Relaxed structures from a DFT study of interstitial H in amorphous In-Ga oxide (In:Ga = 1:5)

They can include metastable forms and reference structures, such as a clean host or a free molecule. Learned potentials proposed many of the starting structures, and made any amorphous part.

A periodic cell (Ga60HIn12O108, charge -1), relaxed in HSE06:
181
Lattice="12.9709 0 0 0 12.9709 0 0 0 12.9709" pbc="T T T"
O 8.276 0.342 0.022
O 5.777 1.791 0.016
Ga 0.248 3.274 0.139
O 7.563 8.284 0.082
O 5.812 10.991 0.051
Ga 6.5 12.847 0.136
H 10.754 0.008 0.199
O 6.279 5.243 0.31
O 12.868 6.174 0.312
O 2.469 7.607 0.337
Ga 11.819 7.686 0.302
O 12.756 9.265 0.303
O 9.25 10.684 0.266
Ga 3.958 1.275 0.364
Ga 9.111 1.921 0.537
Ga 4.744 6.257 0.519
O 0.269 11.693 0.494
O 1.734 4.251 0.732
O 10.292 5.318 0.657
O 2.906 12.848 0.698
Ga 1.155 0.289 0.793
O 8.011 3.336 1.028
In 5.953 3.394 1.451
O 12.14 3.539 1.55
Ga 5.013 11.005 1.7
O 5.484 12.799 1.815
O 3.856 2.336 1.909
Ga 11.897 5.402 1.883
Ga 0.072 10.4 1.873
O 5.056 7.433 2.033
Ga 9.64 10.723 2.042
O 4.372 4.955 2.103
O 11.303 7.383 2.085
O 0.373 1.139 2.198
O 9.907 1.826 2.215
Ga 2.831 3.844 2.195
In 8.921 4.803 2.159
In 7.067 8.306 2.166
In 2.821 8.24 2.288
O 3.509 10.205 2.455
Ga 11.748 2.039 2.601
O 8.328 6.721 2.696
O 11.364 10.676 2.669
O 0.915 8.947 2.774
O 8.949 9.209 2.798
O 6.303 10.182 2.767
O 0.381 5.947 3.037
O 8.716 12.043 3.003
O 0.973 11.562 3.127
O 6.235 2.44 3.267
O 10.651 5.112 3.406
In 4.881 0.932 3.508
Ga 12.789 7.649 3.528
Ga 9.854 7.672 3.456
O 11.367 0.417 3.65
Ga 4.817 6.314 3.604
Ga 9.575 0.579 3.699
O 3.04 6.819 3.745
Ga 2.58 11.071 3.827
Ga 0.162 0.06 3.904
O 2.159 3.928 3.944
Ga 7.273 11.25 3.9
O 7.761 4.53 3.964
O 12.161 2.836 4.283
O 3.556 12.506 4.339
O 11.358 8.363 4.41
Ga 1.617 5.724 4.509
O 6.277 7.439 4.508
O 1.337 1.183 4.721
Ga 7.255 2.95 4.675
O 6.324 12.649 4.667
O 8.707 1.777 4.803
Ga 7.611 6.152 4.829
In 11.384 10.363 4.754
Ga 11.333 4.332 4.89
O 5.033 5.153 5.034
O 3.946 2.068 5.085
Ga 0.87 2.915 5.135
O 9.203 7.061 5.176
O 0.769 7.258 5.197
O 7.773 10.272 5.359
Ga 3.849 3.814 5.522
O 2.201 10.312 5.477
O 12.478 11.934 5.516
Ga 2.886 0.652 5.734
O 0.044 4.773 5.651
O 9.608 12.53 5.737
O 2.598 5.186 6.146
O 6.745 2.275 6.349
In 6.644 8.832 6.327
Ga 8.19 0.923 6.4
Ga 5.764 12.166 6.368
O 10.38 4.25 6.51
Ga 1.423 8.346 6.481
O 10.304 9.935 6.468
O 5.198 10.394 6.482
O 7.805 5.526 6.602
O 3.266 8.18 6.63
O 12.916 9.483 6.648
Ga 9.597 6.094 6.818
Ga 3.495 10.004 6.837
Ga 11.151 12.702 6.825
O 1.581 2.647 6.895
In 4.218 6.336 6.933
Ga 8.768 11.016 6.861
Ga 0.841 11.191 6.854
O 1.788 12.772 6.93
O 4.338 0.107 7.031
O 11.33 6.839 6.982
O 11.719 1.502 7.09
Ga 12.889 5.885 7.149
Ga 11.349 8.656 7.281
O 7.359 12.457 7.258
O 4.426 3.836 7.372
Ga 10.501 2.753 7.63
O 5.888 7.364 7.559
O 9.039 1.594 7.909
Ga 5.897 2.869 7.9
O 7.815 9.779 7.948
O 0.928 7.252 7.957
In 0.633 1.081 8.091
O 2.151 10.285 8.06
O 12.537 12.039 8.061
In 2.328 4.106 8.18
O 9.918 11.945 8.232
O 0.165 4.726 8.567
In 7.205 6.099 8.557
O 9.183 6.734 8.595
Ga 3.957 0.243 8.843
O 7.156 3.964 8.772
O 3.313 5.882 8.801
O 5.23 1.615 9.147
O 11.137 8.867 9.106
Ga 8.917 0.23 9.412
O 2.339 0.879 9.407
O 10.362 3.201 9.436
Ga 2.035 7.006 9.432
In 11.466 10.965 9.432
O 4.001 11.539 9.632
Ga 7.749 10.168 9.716
Ga 8.512 3.219 9.8
O 12.941 1.803 9.934
Ga 2.422 10.438 9.949
Ga 10.13 7.542 10.058
O 2.269 3.641 10.202
O 2.691 8.505 10.2
O 7.788 1.616 10.312
Ga 12.667 5.178 10.29
O 0.65 10.729 10.444
O 10.404 0.446 10.529
O 6.125 9.732 10.546
O 8.399 11.713 10.463
O 10.974 5.879 10.594
O 6.659 6.518 10.554
O 8.593 8.726 10.608
Ga 11.301 2.065 10.736
Ga 1.707 1.905 10.808
Ga 5.984 1.713 10.894
O 1.105 6.247 10.875
O 5.575 3.655 11.005
O 8.533 4.478 11.181
Ga 3.751 3.894 11.284
Ga 4.992 11.122 11.26
O 11.067 10.911 11.401
O 5.634 12.9 11.394
Ga 6.539 8.15 11.48
O 12.322 3.888 11.577
Ga 6.804 4.969 11.554
O 3.364 2.151 11.838
O 3.331 10.354 11.783
Ga 3.341 8.542 11.927
Ga 10.318 4.604 11.956
O 10.523 7.992 12.038
Ga 12.777 10.643 12.041
Ga 9.812 12.255 12.082
O 10.247 2.662 12.212
O 3.521 5.428 12.267
O 4.937 7.772 12.324
Ga 9.104 9.072 12.398
O 0.771 1.628 12.469
Ga 1.674 5.971 12.701

A periodic cell (Ga60HIn12O108, charge +1), relaxed in r2SCAN:
181
Lattice="12.9709 0 0 0 12.9709 0 0 0 12.9709" pbc="T T T"
O 5.896 1.76 0.068
O 7.51 8.22 0.141
O 5.854 10.97 0.111
O 9.172 10.659 0.201
Ga 6.574 12.838 0.181
O 12.835 6.201 0.296
Ga 11.848 7.754 0.315
Ga 4.059 1.232 0.414
Ga 0.401 3.021 0.44
O 6.269 5.252 0.362
O 2.42 7.577 0.39
O 12.734 9.363 0.354
Ga 9.151 1.976 0.477
O 10.202 5.433 0.631
Ga 4.7 6.243 0.584
O 0.152 11.828 0.567
O 3.011 12.799 0.807
Ga 1.263 0.274 0.865
O 1.739 4.245 0.876
O 8.058 3.354 0.989
In 5.984 3.403 1.485
O 11.99 3.639 1.489
Ga 4.991 11.033 1.738
O 0.503 1.618 1.874
O 3.92 2.343 1.923
Ga 11.903 5.475 1.874
Ga 0.025 10.494 1.947
O 5.578 12.804 1.871
Ga 9.573 10.72 1.986
O 9.985 1.744 2.107
O 11.3 7.45 2.09
O 5.006 7.458 2.073
In 8.915 4.847 2.163
O 4.388 4.964 2.178
Ga 2.87 3.83 2.279
In 2.781 8.265 2.33
In 7.006 8.321 2.253
O 3.472 10.241 2.461
Ga 11.806 2.117 2.602
O 11.282 10.764 2.662
O 8.3 6.743 2.752
O 0.895 9.066 2.845
O 8.933 9.23 2.818
O 6.266 10.215 2.848
O 8.707 12.066 2.974
O 0.374 6.027 3.055
O 0.979 11.761 3.091
O 6.314 2.416 3.271
O 10.64 5.229 3.418
Ga 9.853 7.663 3.482
O 11.474 0.46 3.552
Ga 9.636 0.592 3.615
In 4.924 0.946 3.556
Ga 4.783 6.327 3.642
Ga 12.771 7.741 3.579
O 3.016 6.857 3.813
Ga 2.547 11.112 3.831
Ga 7.282 11.282 3.937
O 2.176 3.956 4.019
O 7.791 4.529 3.976
Ga 0.099 12.939 4.231
O 12.129 2.893 4.287
O 11.314 8.442 4.442
O 3.598 12.504 4.362
Ga 1.583 5.774 4.548
O 6.268 7.458 4.503
O 1.328 1.24 4.599
Ga 7.303 2.95 4.691
In 10.99 10.45 4.736
O 8.769 1.744 4.776
Ga 7.611 6.16 4.831
O 6.434 12.716 4.791
Ga 11.313 4.409 4.888
O 3.946 2.075 5.103
O 5.018 5.171 5.075
Ga 0.839 2.946 5.15
O 9.182 7.098 5.223
O 0.725 7.307 5.228
O 7.799 10.263 5.37
Ga 3.802 3.837 5.519
O 2.153 10.36 5.487
O 12.362 11.826 5.572
Ga 2.857 0.671 5.712
O 0.027 4.792 5.681
O 9.634 12.393 5.683
O 2.558 5.225 6.2
Ga 8.115 0.824 6.287
O 6.728 2.228 6.321
In 6.616 8.793 6.282
Ga 5.74 12.14 6.428
O 10.327 4.253 6.483
O 5.186 10.376 6.451
O 7.768 5.532 6.61
Ga 1.392 8.317 6.559
O 10.255 9.857 6.567
O 3.227 8.213 6.717
Ga 9.563 6.09 6.848
Ga 3.466 10.044 6.833
O 1.626 12.84 6.805
O 1.543 2.652 6.902
O 12.942 9.47 6.859
Ga 8.73 10.933 6.934
Ga 0.813 11.181 6.909
Ga 11.081 12.668 6.912
O 4.256 0.032 7.043
In 4.198 6.35 6.963
O 11.318 6.793 7.017
O 11.664 1.479 7.061
Ga 12.869 5.829 7.234
Ga 11.361 8.606 7.306
O 4.381 3.801 7.367
O 7.352 12.423 7.358
Ga 10.402 2.727 7.542
O 5.853 7.386 7.594
O 8.997 1.502 7.795
Ga 5.848 2.826 7.868
O 0.932 7.188 8.018
O 7.745 9.688 7.954
In 0.564 1.125 8.108
O 2.186 10.425 8.104
O 12.507 12.07 8.121
In 2.33 4.109 8.202
O 9.873 11.882 8.267
In 7.152 6.089 8.572
O 7.089 3.945 8.729
O 0.149 4.682 8.66
O 9.167 6.66 8.657
Ga 3.929 0.198 8.856
O 3.355 5.858 8.872
O 5.165 1.588 9.143
O 11.133 8.799 9.156
Ga 8.718 0.186 9.26
O 2.254 0.755 9.39
O 10.25 3.149 9.369
Ga 2.09 7.019 9.469
In 11.517 10.865 9.453
Ga 7.627 10.027 9.712
O 4.018 11.544 9.722
Ga 8.409 3.2 9.761
O 12.824 1.865 9.984
Ga 2.421 10.461 9.996
Ga 10.101 7.504 10.088
O 7.699 1.577 10.248
O 2.326 3.528 10.205
O 2.704 8.546 10.222
Ga 12.709 5.266 10.368
O 8.223 11.645 10.387
O 10.156 0.387 10.536
O 0.618 10.726 10.492
Ga 11.094 1.934 10.597
O 6.619 6.501 10.587
O 8.559 8.678 10.636
O 6.043 9.666 10.603
O 10.968 5.789 10.67
Ga 1.876 1.789 10.837
Ga 5.897 1.691 10.911
O 1.152 6.303 10.925
H 12.959 3.12 10.985
O 5.587 3.64 11.019
O 8.464 4.426 11.176
Ga 3.772 3.876 11.298
Ga 4.981 11.106 11.347
O 11.046 11.065 11.44
Ga 6.456 8.1 11.548
O 5.689 12.867 11.452
O 12.792 3.861 11.631
Ga 6.761 4.968 11.597
O 3.571 2.036 11.788
Ga 9.448 12.051 11.797
O 3.294 10.37 11.874
Ga 10.162 4.647 11.983
O 10.546 8.017 12.027
Ga 3.273 8.548 11.989
Ga 12.758 10.746 12.103
O 10.351 2.71 12.156
O 3.499 5.363 12.329
O 0.949 1.519 12.396
O 4.861 7.739 12.373
Ga 9.046 8.958 12.442
Ga 1.653 5.913 12.765
O 8.443 0.288 12.957

A periodic cell (Ga60HIn12O108, charge +1), relaxed in HSE06:
181
Lattice="12.9709 0 0 0 12.9709 0 0 0 12.9709" pbc="T T T"
O 5.883 1.767 0.07
O 7.505 8.236 0.133
O 5.844 10.996 0.11
O 9.198 10.661 0.205
Ga 6.559 12.854 0.181
O 6.258 5.221 0.344
O 12.838 6.207 0.304
Ga 11.832 7.743 0.32
Ga 4.049 1.249 0.412
Ga 0.408 3.02 0.442
O 2.431 7.58 0.392
O 12.69 9.366 0.363
Ga 9.156 1.976 0.478
O 10.199 5.413 0.635
Ga 4.708 6.23 0.586
O 0.172 11.811 0.572
Ga 1.258 0.276 0.838
O 3.004 12.816 0.791
O 1.74 4.246 0.882
O 8.067 3.337 1.041
In 5.989 3.393 1.487
O 12 3.63 1.488
Ga 5.004 11.036 1.746
O 0.498 1.604 1.861
O 3.918 2.35 1.921
Ga 11.902 5.462 1.875
O 5.572 12.809 1.878
Ga 0.016 10.489 1.954
Ga 9.578 10.714 1.996
O 10.015 1.701 2.082
O 5.025 7.449 2.069
O 11.293 7.428 2.091
In 8.918 4.851 2.175
O 4.398 4.964 2.178
In 7.014 8.314 2.244
Ga 2.88 3.839 2.279
In 2.787 8.273 2.323
O 3.487 10.238 2.478
Ga 11.817 2.113 2.605
O 8.297 6.739 2.748
O 11.281 10.77 2.684
O 0.896 9.051 2.819
O 8.936 9.213 2.793
O 6.285 10.208 2.832
O 8.713 12.051 2.987
O 0.366 6.017 3.061
O 0.965 11.738 3.119
O 6.281 2.434 3.285
O 10.643 5.191 3.408
Ga 9.856 7.664 3.471
O 11.475 0.475 3.583
Ga 9.64 0.584 3.597
In 4.918 0.948 3.559
Ga 4.788 6.332 3.641
Ga 12.778 7.731 3.567
O 3.018 6.859 3.786
Ga 2.549 11.114 3.834
Ga 7.28 11.273 3.941
O 2.181 3.961 4.017
O 7.797 4.524 3.988
Ga 0.1 12.938 4.241
O 12.15 2.9 4.285
O 11.324 8.444 4.416
O 3.585 12.517 4.352
Ga 1.589 5.777 4.543
O 6.28 7.453 4.515
O 1.324 1.237 4.614
Ga 7.307 2.94 4.685
O 8.752 1.718 4.755
Ga 7.625 6.161 4.833
In 11.044 10.433 4.755
O 6.408 12.694 4.779
Ga 11.324 4.406 4.888
O 3.936 2.077 5.108
Ga 0.852 2.952 5.149
O 5.001 5.188 5.082
O 9.216 7.064 5.199
O 0.74 7.317 5.21
O 7.784 10.253 5.374
Ga 3.806 3.841 5.523
O 2.159 10.371 5.494
O 12.361 11.834 5.588
Ga 2.856 0.666 5.713
O 0.026 4.807 5.682
O 9.627 12.392 5.713
O 2.559 5.225 6.196
Ga 8.131 0.819 6.29
O 6.745 2.232 6.324
In 6.598 8.8 6.291
Ga 5.741 12.137 6.427
O 10.343 4.25 6.485
Ga 1.389 8.32 6.55
O 5.179 10.375 6.464
O 7.79 5.555 6.617
O 10.257 9.848 6.558
O 3.222 8.216 6.707
Ga 9.58 6.094 6.847
O 12.943 9.475 6.848
Ga 3.46 10.043 6.835
O 1.625 12.848 6.816
O 1.522 2.668 6.911
Ga 8.734 10.931 6.924
Ga 0.819 11.187 6.926
Ga 11.077 12.665 6.926
O 4.254 0.019 7.043
In 4.185 6.357 6.96
O 11.324 6.805 7.031
O 11.661 1.471 7.082
Ga 12.869 5.833 7.235
Ga 11.368 8.615 7.323
O 7.352 12.422 7.342
O 4.378 3.799 7.366
Ga 10.406 2.726 7.546
O 5.854 7.368 7.578
O 9.007 1.497 7.794
Ga 5.849 2.831 7.862
O 0.929 7.198 8.009
O 7.74 9.697 7.952
In 0.561 1.131 8.11
O 2.188 10.423 8.11
O 12.508 12.064 8.131
In 2.331 4.111 8.197
O 9.879 11.873 8.278
In 7.165 6.099 8.564
O 7.086 3.957 8.723
O 0.158 4.706 8.667
O 9.174 6.67 8.66
Ga 3.919 0.2 8.851
O 3.335 5.866 8.853
O 5.16 1.587 9.13
O 11.138 8.814 9.165
Ga 8.728 0.187 9.261
O 2.251 0.774 9.385
O 10.237 3.148 9.366
Ga 2.073 7.018 9.466
In 11.521 10.873 9.464
Ga 7.63 10.035 9.709
O 3.998 11.557 9.736
Ga 8.401 3.203 9.757
O 12.811 1.871 9.976
Ga 2.418 10.453 10.006
Ga 10.101 7.512 10.091
O 7.69 1.581 10.227
O 2.336 3.531 10.191
O 2.694 8.536 10.225
Ga 12.706 5.263 10.377
O 8.225 11.651 10.385
O 10.142 0.402 10.546
O 0.618 10.714 10.508
Ga 11.086 1.942 10.595
O 6.634 6.505 10.578
O 8.567 8.693 10.634
O 6.051 9.674 10.609
O 10.966 5.789 10.678
Ga 1.875 1.802 10.831
Ga 5.896 1.69 10.891
O 1.149 6.301 10.929
H 12.959 3.116 10.985
O 5.576 3.636 11.005
O 8.45 4.414 11.181
Ga 3.767 3.879 11.298
Ga 4.977 11.114 11.347
O 11.053 11.096 11.437
Ga 6.454 8.101 11.542
O 5.677 12.881 11.453
O 12.798 3.855 11.627
Ga 6.746 4.965 11.577
O 3.553 2.054 11.796
Ga 9.439 12.059 11.799
O 3.306 10.351 11.867
Ga 10.147 4.649 11.982
O 10.531 8.01 12.033
Ga 3.283 8.533 11.982
O 10.34 2.718 12.15
Ga 12.748 10.74 12.111
O 3.494 5.357 12.338
O 0.941 1.526 12.384
O 4.864 7.716 12.361
Ga 9.041 8.969 12.439
Ga 1.653 5.918 12.771
O 8.429 0.295 12.955

A periodic cell (Ga60HIn12O108, charge +1), relaxed in r2SCAN:
181
Lattice="12.9709 0 0 0 12.9709 0 0 0 12.9709" pbc="T T T"
O 8.416 0.286 0.023
O 5.815 1.772 0.043
O 7.51 8.249 0.134
O 5.819 10.985 0.082
O 9.215 10.672 0.191
Ga 6.549 12.847 0.172
O 6.235 5.266 0.346
O 12.823 6.183 0.322
Ga 11.829 7.726 0.314
O 12.749 9.326 0.319
Ga 3.975 1.276 0.374
Ga 0.242 3.043 0.376
O 2.401 7.574 0.39
O 0.139 11.806 0.535
Ga 9.088 1.968 0.562
Ga 4.676 6.266 0.567
O 10.194 5.477 0.692
O 1.683 4.165 0.778
O 3.04 12.801 0.901
O 8.002 3.364 1.049
Ga 1.291 0.105 1.212
In 5.926 3.427 1.467
O 11.943 3.672 1.571
O 0.401 1.632 1.737
Ga 5 11.037 1.728
O 3.883 2.353 1.914
Ga 11.894 5.513 1.922
Ga 12.946 10.458 1.902
O 5.642 12.789 1.88
Ga 9.567 10.712 1.983
O 4.316 4.982 2.138
O 5.008 7.459 2.066
O 11.31 7.495 2.108
O 9.922 1.756 2.207
Ga 2.808 3.834 2.23
In 8.917 4.837 2.203
In 7.012 8.31 2.248
In 2.76 8.269 2.33
O 3.466 10.244 2.425
Ga 11.755 2.13 2.633
O 11.28 10.766 2.655
O 8.283 6.732 2.784
O 8.939 9.218 2.817
O 6.266 10.198 2.829
O 0.888 9.127 2.865
O 1.027 11.882 2.946
O 0.39 6.078 3.048
O 8.717 12.053 2.98
O 6.269 2.479 3.278
O 11.501 0.457 3.545
In 4.919 0.957 3.506
O 10.64 5.314 3.484
Ga 9.843 7.646 3.516
Ga 4.774 6.34 3.628
Ga 12.764 7.785 3.605
Ga 9.654 0.534 3.721
O 3.019 6.883 3.822
Ga 2.553 11.128 3.784
Ga 7.268 11.286 3.912
O 2.13 3.978 3.968
O 7.885 4.518 4.048
O 12.104 2.903 4.311
O 3.58 12.531 4.314
Ga 0.112 12.932 4.253
O 1.337 1.263 4.51
Ga 1.582 5.792 4.548
O 6.257 7.466 4.513
O 11.29 8.459 4.475
Ga 7.3 2.947 4.682
In 10.896 10.468 4.733
O 6.371 12.707 4.712
O 8.732 1.698 4.843
Ga 11.316 4.432 4.918
Ga 7.582 6.157 4.86
O 5.067 5.161 5.028
O 3.95 2.095 5.068
Ga 0.85 2.962 5.105
O 0.738 7.331 5.215
O 9.127 7.144 5.272
O 7.833 10.28 5.351
O 2.162 10.367 5.423
Ga 3.853 3.846 5.505
O 12.426 11.738 5.503
O 9.766 12.325 5.581
Ga 2.865 0.698 5.676
O 0.04 4.806 5.694
O 2.604 5.217 6.162
O 6.708 2.3 6.347
In 6.655 8.806 6.272
Ga 8.05 0.946 6.404
O 5.186 10.363 6.389
Ga 5.722 12.135 6.351
O 10.356 4.259 6.529
O 7.755 5.521 6.642
Ga 1.371 8.224 6.635
O 10.276 9.894 6.631
O 3.205 8.191 6.731
O 1.611 12.818 6.696
O 1.579 2.632 6.834
Ga 3.465 10.017 6.764
Ga 0.836 11.132 6.843
Ga 9.544 6.091 6.865
O 0.002 9.419 6.927
Ga 8.728 10.976 6.934
Ga 11.122 12.644 6.88
O 4.269 0.049 7.006
O 11.678 1.465 7.024
In 4.215 6.352 6.983
O 11.303 6.783 7.003
O 7.353 12.428 7.247
Ga 12.786 5.744 7.299
Ga 11.356 8.595 7.311
O 4.413 3.84 7.366
Ga 10.476 2.734 7.596
O 5.868 7.406 7.587
O 9.023 1.554 7.862
Ga 5.876 2.895 7.919
In 0.599 1.078 8.032
O 0.905 7.07 8.047
O 7.741 9.75 7.962
O 2.222 10.434 8.062
O 12.53 12.021 8.053
In 2.33 4.094 8.152
O 9.894 11.962 8.259
In 7.162 6.12 8.599
O 0.091 4.538 8.654
O 9.183 6.654 8.682
Ga 3.985 0.217 8.827
O 7.129 3.972 8.799
O 3.341 5.844 8.868
O 5.241 1.592 9.136
O 11.152 8.778 9.168
O 2.34 0.864 9.281
Ga 8.904 0.281 9.375
O 10.331 3.174 9.418
In 11.544 10.852 9.419
Ga 2.038 6.929 9.524
Ga 7.677 10.084 9.728
O 4.023 11.561 9.697
Ga 8.49 3.255 9.827
O 12.897 1.658 9.924
Ga 2.433 10.445 9.952
Ga 10.147 7.467 10.113
O 2.277 3.595 10.171
O 2.603 8.497 10.24
O 7.782 1.626 10.31
Ga 12.694 5 10.42
O 8.316 11.702 10.401
O 0.636 10.743 10.454
O 6.576 6.522 10.589
O 8.569 8.694 10.625
O 6.077 9.707 10.593
O 10.297 0.504 10.661
Ga 1.738 1.864 10.7
Ga 11.287 2.136 10.741
O 11.001 5.752 10.707
Ga 5.977 1.703 10.895
O 1.098 6.142 10.934
O 5.541 3.63 11.03
O 8.467 4.502 11.212
Ga 3.717 3.879 11.302
Ga 4.978 11.122 11.315
O 11.075 11.06 11.411
O 5.701 12.887 11.42
Ga 6.452 8.132 11.542
Ga 6.731 4.975 11.583
O 12.502 3.614 11.656
O 3.284 10.367 11.813
Ga 9.516 12.103 11.832
O 3.334 2.111 11.851
H 0.143 0.74 12.001
O 10.535 8.001 12.028
Ga 3.246 8.548 11.981
Ga 10.184 4.654 12.058
Ga 12.781 10.706 12.065
O 10.217 2.723 12.246
O 0.901 1.254 12.312
O 3.476 5.386 12.319
O 4.849 7.775 12.368
Ga 9.048 8.978 12.422
Ga 1.63 5.897 12.766

A periodic cell (Ga60HIn12O108, charge +1), relaxed in HSE06:
181
Lattice="12.9709 0 0 0 12.9709 0 0 0 12.9709" pbc="T T T"
O 5.714 1.795 0.082
O 7.487 8.27 0.126
O 5.779 11.066 0.095
O 9.185 10.668 0.202
Ga 6.479 12.921 0.197
O 6.264 5.233 0.327
Ga 11.751 7.66 0.319
Ga 3.883 1.389 0.442
O 12.81 6.166 0.35
O 2.383 7.668 0.409
O 12.579 9.287 0.377
Ga 9.155 1.988 0.457
Ga 0.402 3.29 0.492
Ga 4.741 6.265 0.593
O 0.14 11.684 0.619
Ga 1.258 0.137 0.66
O 10.152 5.449 0.672
O 3.024 12.848 0.876
O 8.059 3.334 1.04
O 1.742 4.422 1.056
O 0.411 1.629 1.371
In 5.985 3.407 1.49
O 11.976 3.71 1.573
Ga 5.009 11.063 1.764
O 10.042 1.696 2.04
O 3.905 2.383 2.025
Ga 11.872 5.521 1.982
Ga 12.951 10.44 2.007
Ga 9.563 10.706 1.992
O 5.666 12.795 1.952
O 11.254 7.429 2.119
O 5.025 7.484 2.073
In 8.893 4.858 2.2
O 4.476 4.988 2.21
In 7.022 8.333 2.246
Ga 2.94 3.916 2.342
In 2.794 8.3 2.348
Ga 11.858 2.097 2.522
O 3.493 10.26 2.491
O 11.251 10.769 2.707
O 8.267 6.744 2.78
O 0.885 9.034 2.834
O 8.936 9.213 2.813
O 6.296 10.221 2.836
O 8.734 12.06 2.994
O 0.957 11.721 3.136
O 0.325 6.045 3.152
O 6.331 2.434 3.272
O 11.54 0.496 3.519
O 10.601 5.233 3.477
Ga 9.839 7.649 3.508
Ga 9.681 0.598 3.559
In 4.935 0.974 3.55
Ga 4.806 6.37 3.657
Ga 12.776 7.764 3.655
O 3.021 6.857 3.781
Ga 2.557 11.149 3.841
Ga 7.273 11.312 3.942
O 7.813 4.534 4.025
O 2.211 4.004 4.055
O 12.201 2.928 4.209
Ga 0.115 12.909 4.281
O 3.616 12.535 4.353
O 1.346 1.257 4.475
O 6.276 7.479 4.537
O 11.297 8.462 4.457
Ga 1.589 5.808 4.598
O 8.79 1.703 4.745
Ga 7.342 2.931 4.679
In 10.908 10.453 4.762
O 6.43 12.731 4.81
Ga 11.355 4.396 4.894
Ga 7.603 6.166 4.874
O 3.974 2.107 5.1
Ga 0.885 2.954 5.092
O 5.032 5.223 5.088
O 9.184 7.087 5.247
O 0.768 7.356 5.255
O 7.806 10.272 5.364
Ga 3.835 3.873 5.511
O 2.163 10.389 5.492
O 12.325 11.791 5.569
Ga 2.862 0.713 5.676
O 0.034 4.805 5.725
O 9.646 12.353 5.7
O 2.592 5.264 6.211
Ga 8.134 0.807 6.274
O 6.788 2.251 6.327
In 6.6 8.839 6.283
Ga 5.716 12.175 6.445
O 10.36 4.235 6.487
O 5.171 10.405 6.466
O 10.247 9.843 6.61
O 7.797 5.542 6.658
Ga 1.383 8.272 6.664
O 1.566 12.846 6.671
O 1.606 2.65 6.807
O 3.215 8.241 6.769
Ga 3.448 10.071 6.834
Ga 9.587 6.067 6.86
O 12.958 9.45 6.926
Ga 8.722 10.944 6.946
Ga 0.81 11.164 6.888
Ga 11.09 12.654 6.916
O 4.213 0.045 7.047
O 11.672 1.466 6.978
In 4.207 6.394 6.99
O 11.32 6.784 7.054
O 4.423 3.837 7.342
Ga 12.826 5.762 7.328
Ga 11.366 8.6 7.336
O 7.351 12.427 7.337
Ga 10.438 2.703 7.538
O 5.887 7.401 7.578
O 9.037 1.477 7.775
Ga 5.876 2.861 7.847
In 0.588 1.136 7.999
O 7.724 9.719 7.962
In 2.385 4.112 8.135
O 0.899 7.13 8.075
O 2.183 10.468 8.12
O 12.521 12.053 8.107
O 9.894 11.894 8.288
In 7.172 6.13 8.588
O 0.196 4.59 8.692
O 9.213 6.6 8.73
O 7.064 3.982 8.781
Ga 3.851 0.289 8.854
O 3.354 5.902 8.856
O 5.195 1.6 9.093
O 11.148 8.804 9.187
Ga 8.793 0.224 9.276
O 2.238 0.992 9.32
O 10.252 3.149 9.348
In 11.521 10.885 9.45
Ga 2.046 6.954 9.536
Ga 7.607 10.078 9.715
O 12.75 1.841 9.785
Ga 8.443 3.257 9.752
O 3.932 11.646 9.756
Ga 2.39 10.47 10.013
O 2.421 3.587 10.09
Ga 10.132 7.493 10.104
O 7.747 1.624 10.224
O 2.577 8.532 10.269
O 8.222 11.695 10.377
Ga 12.828 4.935 10.491
O 10.176 0.443 10.601
Ga 11.151 2 10.619
O 6.586 6.511 10.582
O 8.532 8.716 10.616
O 6.023 9.72 10.607
O 0.603 10.829 10.568
Ga 5.968 1.699 10.809
Ga 1.488 2.061 10.752
O 11.109 5.614 10.756
O 1.154 6.175 10.982
O 5.481 3.579 11.069
O 8.421 4.434 11.197
H 0.919 12.755 11.215
Ga 4.943 11.173 11.33
Ga 3.665 3.898 11.38
O 10.993 11.046 11.416
O 5.672 12.943 11.42
Ga 6.686 4.944 11.549
Ga 6.434 8.13 11.531
O 0.198 3.48 11.668
O 0.944 0.552 11.806
O 3.28 10.382 11.841
Ga 9.413 12.087 11.806
Ga 10.11 4.675 12.025
O 10.462 7.922 12.001
Ga 3.261 8.568 11.991
Ga 12.654 10.65 12.141
O 2.952 2.354 12.171
O 10.37 2.762 12.166
O 3.492 5.421 12.389
O 4.848 7.763 12.37
Ga 9.02 8.986 12.405
Ga 1.656 5.996 12.834
O 8.372 0.334 12.942
